Relaxed structures: Fm-3m Cs2TeBr6(100) on P-4m2 InGaP2(001) [zincblende (100)]

1 cell of Cs2TeBr6(100) on 4 of InGaP2(001), with [011] along [010]; the film is strained by +3.6% and +3.6% in the plane and −3.5% along its normal. The learned potential PET-MAD placed the film on the substrate, for up to three pairs of terminations. DFT then relaxed up to 6 Å on each side of the interface, with the rest of the substrate held and the rest of the film rigid, and the same atoms of each slab alone.

The interface (24 Br, 8 Cs, 16 Ga, 16 In, 32 P and 4 Te atoms), relaxed in r2SCAN+rVV10:
100
Lattice="0 7.9693 0 -7.9693 0 0 0 0 57.6" pbc="T T F"
Ga -5.976 1.992 6.599
Ga -1.991 5.976 6.599
P -1.993 0.193 6.685
P -1.99 3.791 6.685
P -5.978 4.178 6.685
P -5.975 7.776 6.685
In -3.985 3.983 8.324
In -0.001 3.982 8.325
In -3.985 7.967 8.325
In -0.001 7.968 8.324
P -3.982 1.99 9.884
P -0.002 1.989 9.884
P -7.967 5.975 9.884
P -3.987 5.973 9.884
Ga -5.977 1.992 11.181
Ga -1.992 1.992 11.181
Ga -5.977 5.977 11.181
Ga -1.992 5.977 11.181
P -5.977 0 12.488
P -1.992 0 12.488
P -5.977 3.985 12.488
P -1.992 3.985 12.488
In -3.985 0 14.036
In 0 0 14.036
In -3.985 3.985 14.036
In 0 3.985 14.036
P -3.985 1.992 15.584
P 0 1.992 15.584
P -3.985 5.977 15.584
P 0 5.977 15.584
Ga -5.977 1.992 16.89
Ga -1.992 1.992 16.89
Ga -5.977 5.977 16.89
Ga -1.992 5.977 16.89
P -5.977 0 18.197
P -1.992 0 18.197
P -5.977 3.985 18.197
P -1.992 3.985 18.197
In -3.985 0 19.745
In 0 0 19.745
In -3.985 3.985 19.745
In 0 3.985 19.745
P -3.985 1.992 21.293
P 0 1.992 21.293
P -3.985 5.977 21.293
P 0 5.977 21.293
Ga -5.977 1.992 22.6
Ga -1.992 1.992 22.6
Ga -5.977 5.977 22.6
Ga -1.992 5.977 22.6
P -5.976 0.001 23.906
P -1.992 -0.001 23.897
P -5.976 3.981 23.92
P -1.992 3.986 23.913
In -3.968 0.029 25.46
In -0.016 0.029 25.46
In -3.977 3.97 25.487
In -0.007 3.97 25.487
P -7.775 1.968 27.1
P -4.179 1.968 27.1
Ga -5.976 6.05 27.113
P -3.786 5.994 27.11
P -0.197 5.993 27.111
Ga -1.992 2.131 27.561
Br -1.994 3.707 29.634
Cs -5.98 3.356 30.02
Br -3.921 1.375 32.381
Br -0.072 1.374 32.382
Te -1.996 3.296 32.464
Br -3.938 5.197 32.571
Br -0.055 5.197 32.572
Cs -5.981 3.236 35.047
Br -5.981 7.287 34.951
Cs -1.997 7.281 34.983
Br -1.997 3.194 35.099
Br -7.913 1.219 37.649
Br -4.051 1.219 37.65
Br -7.914 5.325 37.649
Br -4.05 5.326 37.65
Te -5.982 7.257 37.65
Br -1.998 3.272 40.193
Cs -5.982 3.273 40.273
Cs -1.997 7.257 40.272
Br -5.983 7.258 40.354
Br -3.929 1.341 42.896
Br -0.065 1.341 42.896
Te -1.997 3.272 42.896
Br -3.928 5.204 42.896
Br -0.066 5.204 42.896
Br -5.982 7.245 45.509
Cs -1.995 7.251 45.484
Cs -5.978 3.262 45.574
Br -1.997 3.274 45.604
Br -7.918 1.196 48.152
Br -4.045 1.198 48.153
Br -7.917 5.336 48.163
Br -4.04 5.339 48.162
Te -5.982 7.249 48.212
Cs -1.999 7.259 50.446
Br -5.987 7.262 50.949

The strained slab of Fm-3m Cs2TeBr6(100) alone (24 Br, 8 Cs and 4 Te atoms), relaxed in r2SCAN+rVV10:
36
Lattice="0 7.9693 0 -7.9693 0 0 0 0 34.56" pbc="T T F"
Br -1.99 3.249 6.605
Cs -5.983 3.24 7.106
Te -1.997 3.248 9.341
Br -3.937 1.332 9.396
Br -0.061 1.331 9.399
Br -3.934 5.162 9.391
Br -0.056 5.156 9.398
Br -5.987 7.233 11.944
Br -1.999 3.248 12.041
Cs -1.997 7.229 11.975
Cs -5.979 3.243 12.068
Br -7.919 1.196 14.655
Br -4.057 1.196 14.655
Br -7.92 5.302 14.655
Br -4.056 5.302 14.656
Te -5.988 7.233 14.656
Br -2.004 3.248 17.198
Cs -5.988 3.249 17.279
Cs -2.003 7.234 17.278
Br -5.989 7.234 17.359
Br -3.935 1.317 19.902
Br -0.071 1.318 19.902
Te -2.003 3.249 19.902
Br -3.934 5.18 19.901
Br -0.072 5.18 19.902
Br -5.987 7.221 22.515
Cs -2.001 7.228 22.49
Cs -5.984 3.238 22.579
Br -2.003 3.251 22.61
Br -7.924 1.172 25.157
Br -4.051 1.175 25.159
Br -7.923 5.313 25.169
Br -4.046 5.315 25.167
Te -5.988 7.226 25.217
Cs -2.005 7.235 27.451
Br -5.992 7.239 27.955

The interface (24 Br, 8 Cs, 16 Ga, 16 In, 32 P and 4 Te atoms), relaxed in r2SCAN+rVV10:
100
Lattice="0 7.9693 0 -7.9693 0 0 0 0 57.6" pbc="T T F"
In -0.005 0.008 6.559
In -3.99 3.993 6.559
P -3.988 1.636 6.896
P -0.003 2.363 6.895
P -0.003 5.621 6.896
P -3.988 6.348 6.895
Ga -5.981 1.993 8.287
Ga -1.998 1.993 8.286
Ga -5.983 5.978 8.286
Ga -1.997 5.978 8.287
P -5.991 0 9.619
P -1.978 0 9.619
P -5.963 3.985 9.619
P -2.006 3.985 9.619
In -3.985 0 11.166
In 0 0 11.166
In -3.985 3.985 11.166
In 0 3.985 11.166
P -3.985 1.992 12.714
P 0 1.992 12.714
P -3.985 5.977 12.714
P 0 5.977 12.714
Ga -5.977 1.992 14.02
Ga -1.992 1.992 14.02
Ga -5.977 5.977 14.02
Ga -1.992 5.977 14.02
P -5.977 0 15.327
P -1.992 0 15.327
P -5.977 3.985 15.327
P -1.992 3.985 15.327
In -3.985 0 16.875
In 0 0 16.875
In -3.985 3.985 16.875
In 0 3.985 16.875
P -3.985 1.992 18.423
P 0 1.992 18.423
P -3.985 5.977 18.423
P 0 5.977 18.423
Ga -5.977 1.992 19.73
Ga -1.992 1.992 19.73
Ga -5.977 5.977 19.73
Ga -1.992 5.977 19.73
P -5.977 0 21.036
P -1.992 0 21.036
P -5.977 3.985 21.036
P -1.992 3.985 21.036
In -3.985 0 22.584
In 0 0 22.584
In -3.985 3.985 22.584
In 0 3.985 22.584
P -3.985 1.978 24.134
P 0 2.005 24.124
P 0 5.965 24.138
P -3.985 5.985 24.15
Ga -5.997 2.01 25.459
Ga -1.973 2.01 25.459
Ga -5.989 5.964 25.483
Ga -1.981 5.964 25.483
P -6.361 0.01 26.869
P -1.608 0.01 26.868
P -5.637 3.958 26.851
P -2.334 3.958 26.851
In -3.985 0.092 27.119
In -0.001 4.05 27.494
Br -0.004 5.734 29.706
Cs -3.988 5.136 29.994
Br -6.055 3.253 32.377
Br -1.923 3.253 32.377
Te -0.004 5.193 32.493
Br -6.015 7.069 32.62
Br -1.962 7.069 32.62
Br -3.989 1.201 34.982
Cs -0.004 1.192 35.014
Cs -3.989 5.095 35.081
Br -0.004 5.055 35.134
Te -3.989 1.161 37.682
Br -5.92 3.092 37.681
Br -2.058 3.092 37.681
Br -5.921 7.199 37.681
Br -2.057 7.199 37.682
Br -0.005 5.145 40.225
Cs -0.005 1.161 40.304
Cs -3.989 5.146 40.305
Br -3.99 1.162 40.386
Br -6.042 3.215 42.928
Br -1.937 3.214 42.928
Te -0.005 5.146 42.928
Br -6.043 7.077 42.928
Br -1.936 7.077 42.928
Br -3.989 1.149 45.541
Cs -0.002 1.156 45.516
Cs -3.985 5.135 45.606
Br -0.005 5.148 45.636
Te -3.99 1.153 48.244
Br -5.926 3.069 48.184
Br -2.053 3.071 48.185
Br -5.924 7.21 48.195
Br -2.047 7.212 48.194
Cs -0.006 1.163 50.478
Br -3.994 1.166 50.981
